Relaxed structures: GaAs0.4375Sb0.5625/In0.1875Ga0.8125As0.5Sb0.5 on InP(001)

Each layer is strained to the substrate's lattice, and an alloy is one quasirandom cell.

A superlattice of the two layers (As21Ga44In4Sb27), relaxed in r2SCAN:
96
Lattice="8.3226 0 0 0 8.3226 0 0 0 35.8477" pbc="T T T"
Ga 4.169 4.236 0.62
Ga 8.309 4.162 0.604
Ga 0.116 0.002 0.748
Ga 4.058 8.283 0.705
Sb 2.068 4.163 2.147
As 2.088 0.018 2.195
Sb 6.247 0.009 2.201
Sb 6.253 4.161 2.205
Ga 2.074 6.334 3.599
Ga 2.034 2.012 3.659
Ga 6.329 2.079 3.804
Ga 6.247 6.25 3.759
As 0.073 2.068 5.168
Sb 4.126 2.071 5.242
Sb 0.058 6.257 5.235
Sb 4.102 6.256 5.238
Ga 0.101 0.121 6.679
Ga 0.113 4.042 6.664
Ga 4.054 0.003 6.816
Ga 4.042 4.162 6.796
As 2.034 0.036 8.202
Sb 6.28 0.037 8.19
As 2.036 4.129 8.204
Sb 6.277 4.13 8.196
Ga 1.984 6.246 9.533
Ga 2.065 2.079 9.625
Ga 6.371 6.258 9.703
Ga 6.248 2.067 9.798
As 0.046 2.075 11.08
As 4.11 2.053 11.059
As 0.066 6.261 11.08
Sb 4.129 6.261 11.078
Ga 0.041 4.165 12.414
Ga 0.094 0.013 12.478
Ga 4.135 4.036 12.476
Ga 4.055 0.118 12.582
Sb 6.274 0.046 14.015
As 2.036 0.058 13.997
Sb 2.071 4.134 14.03
Sb 6.262 4.117 13.976
Ga 2.095 6.368 15.398
Ga 1.972 1.987 15.543
Ga 6.211 6.228 15.494
Ga 6.369 2.098 15.641
Sb 4.135 2.033 17.042
Sb 0.027 6.192 16.965
Sb 4.119 6.292 17.047
As 0.043 2.124 17.068
Ga 0.113 4.1 18.53
Ga 4.041 4.154 18.531
Ga 4.151 0.01 18.689
In 8.317 0.041 18.658
Sb 6.215 4.144 19.993
As 2.101 4.16 20.017
As 2.17 8.319 20.133
As 6.136 8.319 20.124
Ga 2.127 2.109 21.425
Ga 6.189 1.998 21.519
Ga 2.158 6.216 21.468
Ga 6.129 6.303 21.516
Sb 8.31 6.203 22.946
Sb 0.023 2.112 22.971
As 4.14 6.265 22.967
Sb 4.127 2.061 23.097
Ga 4.168 4.311 24.439
Ga 8.273 4.17 24.552
Ga 4.098 8.173 24.56
In 0.096 8.304 24.711
Sb 2.106 4.266 26.008
Sb 6.172 4.199 26.114
As 2.237 8.159 26.149
Sb 6.123 8.293 26.241
In 2.223 2 27.576
Ga 6.073 2.125 27.713
Ga 2.132 6.266 27.69
Ga 6.219 6.205 27.799
Sb 8.264 2.15 29.134
As 0.047 6.188 29.053
As 4.14 6.236 29.169
As 4.198 2.071 29.269
Ga 4.096 4.184 30.559
Ga 0.108 4.299 30.606
Ga 4.168 8.287 30.605
In 8.317 8.203 30.705
As 2.125 4.213 32.028
Sb 6.236 4.222 32.076
As 2.214 8.291 32.095
As 6.11 8.253 32.116
Ga 6.226 1.973 33.45
Ga 2.108 2.103 33.36
Ga 2.216 6.242 33.503
Ga 6.089 6.339 33.639
Sb 0.032 2.035 34.95
Sb 4.139 2.081 34.99
Sb 0.027 6.292 34.975
As 4.114 6.274 35.094
